Relaxed structures from a DFT study of an adlayer of N(CH3)2 on Si/Ti-terminated Ti5Si3(0001)

They can include metastable forms and reference structures, such as a clean host or a free molecule. Learned potentials proposed many of the starting structures, and made any amorphous part.

A slab (C14H42N7Si36Ti54, net moment 1.2 μB), relaxed in rev-vdW-DF2 with the first 48 atoms held:
153
Lattice="12.894 0 0 -6.447 11.1665 0 0 0 25" pbc="T T F"
Si 6.447 0.807 6
Si 2.525 1.458 6
Si 10.369 1.458 6
Ti 0 1.858 6
Ti 4.838 2.793 6
Ti 8.056 2.793 6
Si 0 4.529 6
Si 3.922 5.18 6
Si 8.972 5.18 6
Ti 6.447 5.58 6
Ti -1.609 6.515 6
Ti 1.609 6.515 6
Si 6.447 8.251 6
Si -2.525 8.902 6
Si 2.525 8.902 6
Ti 0 9.303 6
Ti -4.838 10.237 6
Ti 4.838 10.237 6
Ti 4.298 0 7.276
Ti 8.596 0 7.276
Ti -2.149 3.722 7.276
Ti 2.149 3.722 7.276
Ti -4.298 7.444 7.276
Ti 4.298 7.444 7.276
Ti 1.609 0.929 8.552
Ti 11.285 0.929 8.552
Ti 6.447 1.864 8.552
Si 3.922 2.264 8.552
Si 8.972 2.264 8.552
Si 0 2.915 8.552
Ti 4.838 4.651 8.552
Ti 8.056 4.651 8.552
Ti 0 5.586 8.552
Si -2.525 5.987 8.552
Si 2.525 5.987 8.552
Si 6.447 6.637 8.552
Ti -1.609 8.373 8.552
Ti 1.609 8.373 8.552
Ti 6.447 9.308 8.552
Si -3.922 9.709 8.552
Si 3.922 9.709 8.552
Si 0 10.36 8.552
Ti 4.298 0 9.829
Ti 8.596 0 9.829
Ti -2.149 3.722 9.829
Ti 2.149 3.722 9.829
Ti -4.298 7.444 9.829
Ti 4.298 7.444 9.829
Ti -0.004 1.802 11.01
Ti 8.043 2.793 11.044
Ti -1.58 6.548 11.02
Ti 1.564 6.546 11.004
Ti -0.003 9.248 11.01
Si 2.542 1.478 11.124
Si 10.342 1.478 11.132
Ti 4.853 2.791 11.06
Si -0.002 4.536 11.106
Ti 6.444 5.547 11.08
Si 6.448 8.193 11.148
Si -2.563 8.922 11.106
Si 2.552 8.905 11.091
Ti 4.867 10.248 11.077
Ti -4.882 10.257 11.052
Si 6.453 0.76 11.201
Si 3.866 5.193 11.234
Si 9.022 5.189 11.222
Ti -2.014 3.673 12.511
Ti 2.01 3.653 12.514
Ti -4.313 7.474 12.503
Ti 4.319 7.478 12.51
Ti 2.212 11.103 12.506
Ti -2.189 11.163 12.501
Si -2.544 5.971 13.45
Si 2.525 5.967 13.403
Ti 1.423 0.927 13.516
Ti 11.468 0.941 13.477
Si 9.024 2.234 13.472
Si 3.895 2.289 13.543
Si 6.459 6.603 13.528
Ti -1.475 8.335 13.455
Ti 1.488 8.34 13.477
Si -0.002 10.362 13.488
Si -3.932 9.713 13.555
Si 3.97 9.678 13.634
Ti 6.454 1.727 13.806
Ti 8.119 4.619 13.821
Ti -0.003 5.663 13.757
Ti 4.771 4.706 13.878
Si -0.005 3.1 13.995
Ti 6.537 9.329 14.324
N -0.066 0.2 15.104
N 0.002 7.398 15.086
H 10.682 0.685 15.287
H 2.08 0.484 15.405
H 1.921 8.513 15.404
H -1.823 8.644 15.38
N 0.015 4.249 15.509
N 6.392 0.971 15.654
H 8.438 0.427 15.767
H -2.087 4.25 15.755
H 2.122 4.19 15.759
N 8.174 4.362 15.756
N 4.625 4.914 15.809
H 4.186 6.979 15.818
C -1.19 7.818 15.85
C 1.088 0.627 15.925
C 11.648 0.658 15.876
H 4.295 1.099 15.946
H 7.545 6.383 15.933
C 1.22 7.727 15.852
H 1.838 6.845 16.029
H -3.88 8.158 15.966
H 8.976 2.449 16.125
H -1.865 6.981 16.057
N 7.026 8.792 16.158
C 7.502 0.309 16.326
H 0.993 1.668 16.264
H 11.81 1.652 16.317
H 5.344 3 16.305
H -1.441 10.679 16.332
C 5.177 0.609 16.375
C -1.176 4.315 16.363
C 1.208 4.267 16.364
H 0.857 10.389 16.411
C 7.909 5.551 16.549
C 4.325 6.143 16.515
C 8.542 3.297 16.666
C -4.542 8.604 16.717
H 4.945 11.113 16.673
C 4.808 3.836 16.763
H 0.984 8.202 16.818
H -0.919 8.309 16.798
H 5.028 9.017 16.82
H -5.247 11.139 16.8
H -1.189 5.259 16.939
H 1.24 5.197 16.959
H 1.181 3.438 17.099
H -1.172 3.496 17.11
H 8.834 5.868 17.074
H 3.417 6.031 17.146
H -4.077 9.556 17.057
H 7.659 2.94 17.229
H 3.837 3.469 17.16
H 5.151 6.395 17.205
C 6.051 8.941 17.221
H 7.149 5.348 17.33
H 7.635 0.698 17.356
H 5.257 0.892 17.445
H 9.278 3.656 17.415
H 5.399 4.18 17.636
H -4.575 7.941 17.602
H 6.076 8.069 17.904
H 6.247 9.833 17.859

A slab (C14H42N7Si36Ti54, net moment 1.2 μB), relaxed in rev-vdW-DF2 with the first 48 atoms held:
153
Lattice="12.894 0 0 -6.447 11.1665 0 0 0 25" pbc="T T F"
Si 6.447 0.807 6
Si 2.525 1.458 6
Si 10.369 1.458 6
Ti 0 1.858 6
Ti 4.838 2.793 6
Ti 8.056 2.793 6
Si 0 4.529 6
Si 3.922 5.18 6
Si 8.972 5.18 6
Ti 6.447 5.58 6
Ti -1.609 6.515 6
Ti 1.609 6.515 6
Si 6.447 8.251 6
Si -2.525 8.902 6
Si 2.525 8.902 6
Ti 0 9.303 6
Ti -4.838 10.237 6
Ti 4.838 10.237 6
Ti 4.298 0 7.276
Ti 8.596 0 7.276
Ti -2.149 3.722 7.276
Ti 2.149 3.722 7.276
Ti -4.298 7.444 7.276
Ti 4.298 7.444 7.276
Ti 1.609 0.929 8.552
Ti 11.285 0.929 8.552
Ti 6.447 1.864 8.552
Si 3.922 2.264 8.552
Si 8.972 2.264 8.552
Si 0 2.915 8.552
Ti 4.838 4.651 8.552
Ti 8.056 4.651 8.552
Ti 0 5.586 8.552
Si -2.525 5.987 8.552
Si 2.525 5.987 8.552
Si 6.447 6.637 8.552
Ti -1.609 8.373 8.552
Ti 1.609 8.373 8.552
Ti 6.447 9.308 8.552
Si -3.922 9.709 8.552
Si 3.922 9.709 8.552
Si 0 10.36 8.552
Ti 4.298 0 9.829
Ti 8.596 0 9.829
Ti -2.149 3.722 9.829
Ti 2.149 3.722 9.829
Ti -4.298 7.444 9.829
Ti 4.298 7.444 9.829
Ti 6.453 5.57 11.047
Ti -1.562 6.541 11.013
Ti 1.563 6.528 11.013
Ti -0.005 9.249 11.001
Ti 4.889 10.263 11.009
Si 2.575 1.489 11.144
Si 10.344 1.464 11.123
Ti 0.007 1.812 11.059
Ti 4.864 2.806 11.083
Ti 8.052 2.809 11.056
Si 0.003 4.491 11.109
Si 6.446 8.22 11.125
Si -2.542 8.924 11.095
Si 2.521 8.896 11.108
Ti -4.862 10.26 11.076
Si 6.462 0.753 11.232
Si 3.885 5.218 11.222
Si 9.012 5.209 11.206
Ti 4.256 0.003 12.508
Ti -2.115 3.689 12.506
Ti 2.125 3.691 12.505
Ti -4.278 7.532 12.511
Ti 4.287 7.581 12.505
Ti 2.278 11.085 12.504
Si 2.554 5.985 13.428
Si 0.023 10.379 13.391
Ti 11.38 0.766 13.511
Si 8.965 2.223 13.532
Si 3.937 2.287 13.529
Ti -0.028 5.713 13.482
Si -2.531 5.983 13.482
Si 6.451 6.684 13.488
Ti -1.523 8.297 13.49
Ti 6.346 9.456 13.475
Si 0.004 2.897 13.578
Si -3.92 9.767 13.638
Ti 1.545 8.338 13.748
Ti 4.822 4.718 13.819
Ti 8.169 4.706 13.811
Ti 6.428 1.788 13.872
Si 3.769 9.614 13.97
Ti 1.535 0.988 14.363
N 0.019 7.467 15.027
N 6.292 10.989 15.103
H 0.847 5.48 15.324
H 6.958 8.891 15.282
H -1.264 9.206 15.309
H 11.428 1.54 15.415
N 2.765 9.066 15.486
N 8.814 4.924 15.681
H 3.847 7.265 15.727
H 1.787 10.934 15.726
H 4.701 0.112 15.76
N 6.269 1.521 15.793
H 3.393 3.454 15.84
N 4.946 4.896 15.755
C 0.22 6.257 15.848
H 8.32 6.982 15.836
C -0.907 8.28 15.841
C 11.779 0.595 15.922
C 6.49 9.737 15.871
H 9.669 3.005 15.977
H 1.029 3.61 16.104
N 1.737 1.638 16.218
H -0.732 5.821 16.198
H 6.27 6.474 16.178
H -1.766 7.697 16.21
H 4.467 11.155 16.226
H 7.52 3.125 16.33
H -2.121 4.364 16.283
C 3.309 8.002 16.336
H 5.549 9.374 16.307
C 2.14 10.089 16.332
C 9.721 4.022 16.382
C 8.812 6.185 16.407
C 5.375 0.608 16.471
C 3.962 4.125 16.495
H -3.042 6.509 16.609
C 5.693 5.701 16.696
H 0.846 6.473 16.731
H -0.388 8.716 16.71
H -5.664 9.874 16.672
H 12.272 0.991 16.82
C 7.056 2.242 16.776
H -3.848 10.959 16.811
C 1.193 2.824 16.85
H 2.504 7.486 16.89
H 1.285 9.666 16.886
H 3.254 4.809 17.009
H -0.507 11.006 17.041
H 3.992 8.42 17.103
H 2.85 10.455 17.101
C 2.141 0.696 17.245
H 4.764 1.159 17.208
H 7.844 1.598 17.223
H 4.444 3.502 17.278
H 6.39 5.074 17.283
H 0.223 2.631 17.358
H 8.322 6.081 17.396
H 5.014 6.192 17.424
H 9.48 3.986 17.465
H 6.413 2.584 17.613
H 1.874 3.205 17.636
H 1.288 0.386 17.89
H 2.886 1.152 17.927

A slab (C16H48N8Si36Ti54, net moment 1.2 μB), relaxed in rev-vdW-DF2 with the first 48 atoms held:
162
Lattice="12.894 0 0 -6.447 11.1665 0 0 0 25" pbc="T T F"
Si 6.447 0.807 6
Si 2.525 1.458 6
Si 10.369 1.458 6
Ti 0 1.858 6
Ti 4.838 2.793 6
Ti 8.056 2.793 6
Si 0 4.529 6
Si 3.922 5.18 6
Si 8.972 5.18 6
Ti 6.447 5.58 6
Ti -1.609 6.515 6
Ti 1.609 6.515 6
Si 6.447 8.251 6
Si -2.525 8.902 6
Si 2.525 8.902 6
Ti 0 9.303 6
Ti -4.838 10.237 6
Ti 4.838 10.237 6
Ti 4.298 0 7.276
Ti 8.596 0 7.276
Ti -2.149 3.722 7.276
Ti 2.149 3.722 7.276
Ti -4.298 7.444 7.276
Ti 4.298 7.444 7.276
Ti 1.609 0.929 8.552
Ti 11.285 0.929 8.552
Ti 6.447 1.864 8.552
Si 3.922 2.264 8.552
Si 8.972 2.264 8.552
Si 0 2.915 8.552
Ti 4.838 4.651 8.552
Ti 8.056 4.651 8.552
Ti 0 5.586 8.552
Si -2.525 5.987 8.552
Si 2.525 5.987 8.552
Si 6.447 6.637 8.552
Ti -1.609 8.373 8.552
Ti 1.609 8.373 8.552
Ti 6.447 9.308 8.552
Si -3.922 9.709 8.552
Si 3.922 9.709 8.552
Si 0 10.36 8.552
Ti 4.298 0 9.829
Ti 8.596 0 9.829
Ti -2.149 3.722 9.829
Ti 2.149 3.722 9.829
Ti -4.298 7.444 9.829
Ti 4.298 7.444 9.829
Ti 0.011 1.796 11.041
Ti -1.537 6.548 11.015
Ti 1.564 6.522 11.034
Ti -0.021 9.271 10.975
Ti 4.882 10.243 10.996
Si 10.351 1.449 11.109
Si 2.576 1.482 11.134
Ti 4.861 2.81 11.069
Ti 8.068 2.804 11.081
Ti 6.472 5.551 11.051
Si -2.558 8.922 11.074
Si 2.518 8.905 11.066
Ti -4.879 10.252 11.053
Si 6.468 0.761 11.238
Si 0.013 4.476 11.15
Si 3.884 5.225 11.209
Si 9.046 5.192 11.233
Si 6.428 8.194 11.151
Ti -2.058 3.626 12.528
Ti 2.151 3.674 12.51
Ti -4.259 7.467 12.487
Ti -2.198 11.147 12.489
Ti 4.207 7.672 12.594
Ti 2.32 11.04 12.556
Si -2.437 5.932 13.421
Si 6.419 6.718 13.447
Ti 1.361 8.246 13.405
Ti -1.518 8.342 13.438
Si 0.017 10.42 13.389
Ti 11.364 0.752 13.47
Si 3.945 2.254 13.507
Si 2.524 5.968 13.511
Ti 6.333 9.454 13.466
Si 8.987 2.27 13.581
Si 0.085 2.769 13.551
Si -3.932 9.702 13.557
Ti 4.832 4.688 13.733
Ti 6.442 1.822 13.819
Ti 8.196 4.818 13.947
Ti 0.064 5.547 14.193
Si 3.656 9.633 14.236
Ti 1.66 0.786 14.379
N -0.165 7.58 14.965
N 6.268 11.032 15.066
H -2.332 7.886 15.227
H 1.933 7.894 15.334
H 5.99 8.862 15.347
H 10.91 1.136 15.374
H 8.204 7.429 15.543
N 6.239 1.341 15.681
N 4.783 4.594 15.675
C -1.36 7.807 15.802
C 0.929 8.135 15.771
C 6.49 9.772 15.815
H -1.486 10.86 15.79
C 11.884 0.799 15.857
H 2.911 3.673 15.944
H -1.64 4.074 15.924
N 8.465 5.351 15.851
H 0.813 9.217 15.92
H -5.346 9.554 15.941
H 8.733 0.262 15.978
H 7.178 3.183 15.993
N 3.461 9.69 16.029
H -0.474 1.716 16.102
N 0.273 4.951 16.06
H 5.849 6.348 16.113
H 4.279 2.598 16.225
N 2.228 0.671 16.272
H 4.289 7.794 16.322
C 5.585 0.315 16.443
C 3.925 3.63 16.358
C 8.373 6.714 16.358
H -1.536 6.935 16.45
H -1.262 8.714 16.42
H 1.337 2.571 16.538
H -3.374 9.915 16.526
C 6.871 2.295 16.561
H 9.225 3.524 16.625
C 5.355 5.52 16.63
C -0.882 4.336 16.675
H 2.141 5.736 16.658
H 0.976 7.638 16.745
C 2.691 10.709 16.706
H 11.525 0.322 16.774
H 6.004 9.793 16.794
H -3.594 6.996 16.895
C 3.816 8.596 16.901
C 8.856 4.499 16.965
H -0.133 10.843 16.985
C 1.711 1.721 17.129
H 7.762 1.871 17.064
C 1.232 5.295 17.088
H 7.559 6.824 17.103
C -3.801 10.738 17.118
H 4.948 0.778 17.217
H -0.613 3.42 17.246
H 6.101 5.022 17.28
H 4.572 5.926 17.3
H 1.845 10.27 17.269
H 6.172 2.634 17.351
H 3.87 3.851 17.44
H -1.341 5.02 17.418
H 2.933 8.169 17.418
H 9.732 0.099 17.464
H 9.645 4.983 17.565
H 8.011 4.328 17.664
H 1.526 4.406 17.678
H 4.511 8.901 17.714
H -4.645 10.339 17.719
H 0.885 1.354 17.777
H 2.496 2.104 17.812
H 0.798 6.005 17.829
H -3.046 11.063 17.859

A slab (C16H48N8Si36Ti54, net moment 1.2 μB), relaxed in rev-vdW-DF2 with the first 48 atoms held:
162
Lattice="12.894 0 0 -6.447 11.1665 0 0 0 25" pbc="T T F"
Si 6.447 0.807 6
Si 2.525 1.458 6
Si 10.369 1.458 6
Ti 0 1.858 6
Ti 4.838 2.793 6
Ti 8.056 2.793 6
Si 0 4.529 6
Si 3.922 5.18 6
Si 8.972 5.18 6
Ti 6.447 5.58 6
Ti -1.609 6.515 6
Ti 1.609 6.515 6
Si 6.447 8.251 6
Si -2.525 8.902 6
Si 2.525 8.902 6
Ti 0 9.303 6
Ti -4.838 10.237 6
Ti 4.838 10.237 6
Ti 4.298 0 7.276
Ti 8.596 0 7.276
Ti -2.149 3.722 7.276
Ti 2.149 3.722 7.276
Ti -4.298 7.444 7.276
Ti 4.298 7.444 7.276
Ti 1.609 0.929 8.552
Ti 11.285 0.929 8.552
Ti 6.447 1.864 8.552
Si 3.922 2.264 8.552
Si 8.972 2.264 8.552
Si 0 2.915 8.552
Ti 4.838 4.651 8.552
Ti 8.056 4.651 8.552
Ti 0 5.586 8.552
Si -2.525 5.987 8.552
Si 2.525 5.987 8.552
Si 6.447 6.637 8.552
Ti -1.609 8.373 8.552
Ti 1.609 8.373 8.552
Ti 6.447 9.308 8.552
Si -3.922 9.709 8.552
Si 3.922 9.709 8.552
Si 0 10.36 8.552
Ti 4.298 0 9.829
Ti 8.596 0 9.829
Ti -2.149 3.722 9.829
Ti 2.149 3.722 9.829
Ti -4.298 7.444 9.829
Ti 4.298 7.444 9.829
Ti 0.001 1.801 11.031
Ti -1.557 6.544 11.031
Ti 1.551 6.518 11.021
Ti -0.033 9.273 10.982
Ti 4.874 10.244 11
Ti -4.891 10.256 11.03
Si 10.337 1.443 11.136
Si 2.562 1.483 11.133
Ti 4.877 2.821 11.075
Ti 8.064 2.796 11.052
Ti 6.464 5.56 11.062
Si -2.58 8.931 11.114
Si 2.509 8.899 11.057
Si 6.475 0.759 11.228
Si 0.008 4.468 11.177
Si 3.885 5.234 11.239
Si 9.027 5.186 11.186
Si 6.422 8.2 11.154
Ti 4.264 0.04 12.473
Ti -2.1 3.648 12.504
Ti 2.167 3.673 12.508
Ti 8.599 7.425 12.489
Ti 4.198 7.699 12.594
Ti 2.329 10.979 12.579
Ti 1.369 8.268 13.421
Si -0.01 10.41 13.399
Ti 11.376 0.74 13.477
Si 9.004 2.201 13.505
Si 0.054 2.827 13.492
Si -2.494 5.934 13.467
Si 2.471 5.979 13.471
Si 6.391 6.721 13.491
Ti -1.511 8.312 13.451
Ti 6.401 9.455 13.481
Si -3.885 9.678 13.464
Si 3.983 2.305 13.56
Ti 6.452 1.795 13.848
Ti 8.106 4.692 13.799
Ti 4.764 4.739 13.865
Ti 1.699 0.835 14.144
Ti -0.058 5.558 14.228
Si 3.722 9.614 14.299
N -0.137 7.594 15.031
N 6.381 11.07 15.008
H 1.971 7.816 15.331
H -2.288 7.984 15.285
H 6.99 8.965 15.335
H 11.07 1.214 15.389
H -1.942 3.648 15.604
H 8.026 0.406 15.677
N 8.372 4.896 15.729
H 8.451 7.009 15.738
C 12.07 0.877 15.818
N 6.298 1.597 15.778
H 2.685 4.026 15.814
N 4.616 4.912 15.797
H 4.174 7.368 15.844
C -1.304 7.989 15.842
C 1.001 8.16 15.769
H 0.951 9.26 15.829
H -2.121 10.898 15.769
C 6.662 9.9 15.879
N 2.471 0.727 15.962
H -0.256 1.791 15.986
N -0.3 4.898 16.074
N 3.672 9.392 16.089
H 8.994 2.928 16.234
H 4.387 2.286 16.287
H 6.167 6.25 16.277
H -1.164 8.983 16.297
H -3.452 9.839 16.276
C 7.282 0.748 16.407
C 8.61 6.157 16.415
C -3.038 10.861 16.384
C -1.398 4.041 16.471
C 3.387 4.548 16.477
H 5.781 9.635 16.463
H -5.376 10.118 16.528
H -1.484 7.241 16.628
C 4.001 8.101 16.645
C 8.445 3.778 16.667
H 9.654 0.161 16.794
H 11.783 0.451 16.786
C 5.332 2.022 16.765
H 1.425 2.388 16.753
H 2.904 5.467 16.846
C 5.516 5.516 16.761
H -3.245 6.205 16.791
H 1.052 7.767 16.792
H 7.446 3.407 16.924
H 0.348 11.024 16.859
C 1.946 1.478 17.09
H -1.048 3.203 17.112
H -2.102 4.612 17.1
H 1.196 5.985 17.105
H 7.809 1.27 17.233
C 3.332 10.305 17.155
H 5.689 2.891 17.348
H 6.152 4.766 17.257
C 0.343 5.333 17.295
H 7.953 6.278 17.298
H 3.196 7.724 17.31
H 4.91 8.148 17.28
H 3.582 3.918 17.367
H -2.763 10.984 17.447
H 5.156 1.219 17.503
H 8.941 4.074 17.608
H 4.949 6.015 17.567
H 1.238 0.887 17.713
H 2.397 10.004 17.674
H 2.758 1.804 17.766
H 0.72 4.464 17.876
H 4.124 10.309 17.937
H -0.366 5.865 17.969

A slab (C16H48N8Si36Ti54, net moment 1.2 μB), relaxed in rev-vdW-DF2 with the first 48 atoms held:
162
Lattice="12.894 0 0 -6.447 11.1665 0 0 0 25" pbc="T T F"
Si 6.447 0.807 6
Si 2.525 1.458 6
Si 10.369 1.458 6
Ti 0 1.858 6
Ti 4.838 2.793 6
Ti 8.056 2.793 6
Si 0 4.529 6
Si 3.922 5.18 6
Si 8.972 5.18 6
Ti 6.447 5.58 6
Ti -1.609 6.515 6
Ti 1.609 6.515 6
Si 6.447 8.251 6
Si -2.525 8.902 6
Si 2.525 8.902 6
Ti 0 9.303 6
Ti -4.838 10.237 6
Ti 4.838 10.237 6
Ti 4.298 0 7.276
Ti 8.596 0 7.276
Ti -2.149 3.722 7.276
Ti 2.149 3.722 7.276
Ti -4.298 7.444 7.276
Ti 4.298 7.444 7.276
Ti 1.609 0.929 8.552
Ti 11.285 0.929 8.552
Ti 6.447 1.864 8.552
Si 3.922 2.264 8.552
Si 8.972 2.264 8.552
Si 0 2.915 8.552
Ti 4.838 4.651 8.552
Ti 8.056 4.651 8.552
Ti 0 5.586 8.552
Si -2.525 5.987 8.552
Si 2.525 5.987 8.552
Si 6.447 6.637 8.552
Ti -1.609 8.373 8.552
Ti 1.609 8.373 8.552
Ti 6.447 9.308 8.552
Si -3.922 9.709 8.552
Si 3.922 9.709 8.552
Si 0 10.36 8.552
Ti 4.298 0 9.829
Ti 8.596 0 9.829
Ti -2.149 3.722 9.829
Ti 2.149 3.722 9.829
Ti -4.298 7.444 9.829
Ti 4.298 7.444 9.829
Ti 8.033 2.796 11.035
Ti 6.446 5.569 11.046
Ti -1.582 6.532 10.988
Ti 1.54 6.54 10.986
Ti -0.019 9.258 10.999
Ti -4.855 10.254 11.044
Ti 0.001 1.829 11.064
Ti 4.859 2.815 11.056
Si -0.006 4.495 11.095
Si -2.571 8.914 11.114
Si 2.511 8.911 11.095
Ti 4.86 10.247 11.069
Si 6.465 0.757 11.217
Si 2.563 1.481 11.172
Si 10.336 1.467 11.205
Si 3.88 5.234 11.219
Si 8.996 5.183 11.182
Si 6.45 8.224 11.172
Ti -2.112 3.698 12.488
Ti 2.109 3.732 12.479
Ti 8.586 7.418 12.483
Ti 4.282 7.628 12.491
Ti -2.163 11.148 12.466
Ti 2.251 11.094 12.531
Si 2.552 6.034 13.373
Ti -1.486 8.267 13.437
Si 0.014 10.37 13.405
Si 3.904 2.258 13.477
Si 8.879 2.31 13.48
Ti -0.002 5.726 13.458
Si -2.503 5.969 13.452
Si 6.387 6.617 13.497
Si -3.87 9.637 13.475
Si 0.031 2.901 13.571
Ti 1.617 8.384 13.726
Ti 1.688 0.889 13.813
Ti 4.712 4.668 13.832
Ti 6.395 1.741 13.867
Ti 8.133 4.768 13.872
Ti 6.501 9.235 13.916
Si 3.922 9.801 14.055
Ti 11.106 1.223 14.195
N 0.033 7.575 15.012
H 0.875 5.587 15.306
H -1.893 8.672 15.322
N 2.927 8.857 15.393
H 4.353 7.299 15.485
H 2.374 3.87 15.639
H -1.847 3.992 15.586
N 1.94 0.574 15.733
N 4.316 4.674 15.746
N 8.682 5.26 15.665
N 6.264 1.579 15.825
H 7.448 3.557 15.831
C 0.237 6.355 15.825
C -0.883 8.436 15.798
H 1.533 10.362 15.823
N 6.511 9.026 15.851
H 4.16 1.724 16.013
N 11.04 1.925 16.047
H -3.279 7.104 15.965
H 7.28 7.082 16.031
H -0.448 9.413 16.033
H -2.712 10.64 15.958
C 3.606 7.782 16.119
H 8.318 1.271 16.218
H 1.053 2.414 16.218
H -0.708 5.905 16.162
H -4.194 9.698 16.193
H 5.858 10.992 16.209
H 6.137 5.527 16.336
C 2.107 9.595 16.349
C -1.499 3.306 16.371
C 8.206 4.121 16.417
C 3.071 4.291 16.372
H 2.875 7.028 16.445
C -3.73 10.678 16.372
H -0.408 3.448 16.48
C -3.442 6.154 16.489
C 5.057 1.604 16.628
C 7.357 1.313 16.741
C 1.468 1.535 16.718
H 9.009 3.419 16.677
H 0.853 6.575 16.714
H -1.2 7.944 16.732
C 6.967 7.921 16.657
C 6.074 10.065 16.749
C 5.217 5.139 16.775
H -2.464 5.72 16.764
H 2.595 5.16 16.872
H 1.418 8.904 16.864
H 4.09 8.186 17.025
H 10.31 0.237 17.081
H 2.719 10.068 17.135
H 4.971 0.67 17.217
H 3.247 3.551 17.171
H 7.187 0.365 17.288
C 10.669 1.247 17.278
H -1.952 3.607 17.334
H 7.7 4.44 17.349
H 7.82 8.239 17.292
H 5.174 9.746 17.311
H 0.682 1.117 17.37
H 2.29 1.86 17.381
H 5.101 2.427 17.368
H 4.75 5.935 17.388
H 8.93 6.358 17.443
H 6.176 7.587 17.356
H 7.409 2.094 17.527
H 5.474 4.323 17.479
H 6.851 10.274 17.508
H -3.65 10.839 17.463
H 9.871 1.796 17.815
H 11.527 1.172 17.979

A slab (C16H48N8Si36Ti54, net moment 1.2 μB), relaxed in rev-vdW-DF2 with the first 48 atoms held:
162
Lattice="12.894 0 0 -6.447 11.1665 0 0 0 25" pbc="T T F"
Si 6.447 0.807 6
Si 2.525 1.458 6
Si 10.369 1.458 6
Ti 0 1.858 6
Ti 4.838 2.793 6
Ti 8.056 2.793 6
Si 0 4.529 6
Si 3.922 5.18 6
Si 8.972 5.18 6
Ti 6.447 5.58 6
Ti -1.609 6.515 6
Ti 1.609 6.515 6
Si 6.447 8.251 6
Si -2.525 8.902 6
Si 2.525 8.902 6
Ti 0 9.303 6
Ti -4.838 10.237 6
Ti 4.838 10.237 6
Ti 4.298 0 7.276
Ti 8.596 0 7.276
Ti -2.149 3.722 7.276
Ti 2.149 3.722 7.276
Ti -4.298 7.444 7.276
Ti 4.298 7.444 7.276
Ti 1.609 0.929 8.552
Ti 11.285 0.929 8.552
Ti 6.447 1.864 8.552
Si 3.922 2.264 8.552
Si 8.972 2.264 8.552
Si 0 2.915 8.552
Ti 4.838 4.651 8.552
Ti 8.056 4.651 8.552
Ti 0 5.586 8.552
Si -2.525 5.987 8.552
Si 2.525 5.987 8.552
Si 6.447 6.637 8.552
Ti -1.609 8.373 8.552
Ti 1.609 8.373 8.552
Ti 6.447 9.308 8.552
Si -3.922 9.709 8.552
Si 3.922 9.709 8.552
Si 0 10.36 8.552
Ti 4.298 0 9.829
Ti 8.596 0 9.829
Ti -2.149 3.722 9.829
Ti 2.149 3.722 9.829
Ti -4.298 7.444 9.829
Ti 4.298 7.444 9.829
Ti 0.011 1.796 11.041
Ti -1.538 6.548 11.016
Ti 1.563 6.523 11.034
Ti -0.021 9.271 10.976
Ti 4.882 10.243 10.997
Si 10.352 1.45 11.108
Si 2.576 1.483 11.134
Ti 4.86 2.81 11.069
Ti 8.067 2.804 11.081
Ti 6.471 5.551 11.05
Si -2.558 8.922 11.074
Si 2.518 8.906 11.066
Ti -4.879 10.252 11.053
Si 6.467 0.762 11.238
Si 0.012 4.477 11.151
Si 3.883 5.225 11.208
Si 9.046 5.192 11.233
Si 6.427 8.193 11.152
Ti -2.059 3.626 12.528
Ti 2.149 3.674 12.51
Ti -4.259 7.468 12.486
Ti -2.199 11.147 12.489
Ti 4.205 7.673 12.596
Ti 2.318 11.043 12.554
Si -2.439 5.932 13.423
Si 6.418 6.719 13.444
Ti 1.361 8.248 13.407
Ti -1.517 8.342 13.44
Si 0.017 10.421 13.389
Ti 11.365 0.753 13.47
Si 3.943 2.254 13.507
Si 2.522 5.968 13.512
Ti 6.332 9.453 13.466
Si 8.985 2.272 13.582
Si 0.084 2.769 13.552
Si -3.933 9.702 13.557
Ti 4.83 4.689 13.729
Ti 6.439 1.825 13.816
Ti 8.194 4.819 13.948
Ti 0.06 5.547 14.192
Si 3.65 9.639 14.237
Ti 1.659 0.785 14.381
N -0.164 7.58 14.969
N 6.266 11.03 15.066
H -2.33 7.882 15.228
H 1.935 7.899 15.338
H 5.976 8.864 15.347
H 10.919 1.149 15.373
H 8.206 7.432 15.539
N 6.221 1.345 15.676
N 4.773 4.6 15.67
C -1.359 7.807 15.804
C 0.93 8.136 15.775
C 6.487 9.768 15.813
H -1.507 10.867 15.782
H 8.705 0.287 15.937
C 11.886 0.798 15.859
H -1.658 4.055 15.913
N 8.455 5.353 15.851
H 0.811 9.217 15.925
H -5.35 9.544 15.931
H 7.16 3.187 15.987
H 2.892 3.702 15.95
N 3.445 9.723 16.028
H -0.466 1.709 16.113
N 0.248 4.946 16.061
H 5.825 6.365 16.101
H 4.249 2.607 16.209
N 2.223 0.669 16.275
C 5.561 0.323 16.436
C 3.909 3.642 16.355
C 8.366 6.718 16.356
H 4.295 7.845 16.378
H -1.262 8.716 16.42
H 1.34 2.572 16.546
H -1.533 6.936 16.454
H -3.387 9.909 16.525
C 6.847 2.302 16.556
H 9.2 3.524 16.635
C 5.326 5.542 16.621
C -0.906 4.321 16.668
H 2.108 5.741 16.675
H 0.979 7.638 16.748
C 2.666 10.752 16.68
H 11.518 0.317 16.77
H 6.009 9.793 16.797
H -3.604 6.996 16.9
C 3.8 8.653 16.929
C 8.832 4.502 16.971
H -0.161 10.85 16.985
C 1.713 1.72 17.135
H 7.733 1.88 17.07
C 1.196 5.295 17.096
H 7.546 6.832 17.094
C -3.81 10.732 17.119
H 4.92 0.789 17.205
H -0.632 3.407 17.24
H 6.141 2.647 17.338
H 6.063 5.054 17.289
H 4.531 5.953 17.274
H 1.822 10.319 17.251
H 9.702 0.161 17.428
H 3.868 3.854 17.439
H -1.374 5.002 17.409
H 2.914 8.225 17.44
H 9.619 4.983 17.576
H 7.981 4.335 17.662
H 1.491 4.407 17.689
H 4.476 8.987 17.747
H -4.657 10.335 17.719
H 0.887 1.356 17.786
H 2.502 2.099 17.816
H 0.753 6.002 17.835
H -3.054 11.052 17.862
